Relaxed point defects in Cu2HgSnSe2S2 (C2)

Each is one defect in a periodic cell, named by the atoms that it adds and removes. Nearby atoms may have rearranged, and its site needn't be the most stable one. Unless it was free, the lattice is the bulk crystal's, which may come from another functional.

One S vacancy (Cu12Hg6S11Se12Sn6), relaxed in r2SCAN:
47
Lattice="3.7013 -8.5745 5.1187 0 17.149 0 -1.4433 -8.5745 15.3597" pbc="T T T"
Hg -0.011 2.375 0.57
S 0.702 7.121 2.015
S 0.701 12.802 2.052
Cu 1.237 -2.851 3.691
Cu 1.293 8.566 3.697
Cu 1.487 3.321 4.193
Hg 3.609 5.724 5.223
Se 1.643 -4.24 5.659
Se 1.588 1.507 5.701
Se 1.521 7.221 5.731
Cu -0.215 -0.023 6.47
Cu -0.121 11.452 6.506
Cu -0.198 5.712 6.6
Sn 2.564 -8.209 7.396
Sn 2.39 -2.788 7.621
Sn 2.378 2.924 7.712
S 0.384 -1.45 8.145
S 0.382 9.931 8.127
S 0.373 4.259 8.239
Se 3.264 -9.77 9.457
Se 3.196 1.456 9.649
Se 3.12 -4.18 9.672
Hg 1.067 -5.867 10.163
Hg 1.102 -0.104 10.249
Hg 1.218 5.849 10.158
Se -0.981 -4.245 10.802
Se -0.963 1.543 10.807
Se -0.989 7.21 10.808
S 1.857 4.285 12.185
S 1.816 -7.187 12.262
S 1.778 -1.519 12.32
Sn -0.212 -8.493 12.8
Sn -0.128 2.968 12.8
Sn -0.183 -2.933 12.86
Cu 2.424 -11.471 13.883
Cu 2.328 -5.672 13.896
Cu 2.397 -0.021 13.915
Se 0.621 -10.016 14.715
Se 0.682 1.52 14.772
Se 0.482 -4.409 14.868
Hg -1.417 0.003 15.345
Cu 1.552 -8.921 16.585
Cu 0.927 -2.851 16.68
Cu 0.993 2.845 16.835
S 1.585 -4.224 18.397
S 1.562 -10.084 18.462
S 1.537 1.417 18.517
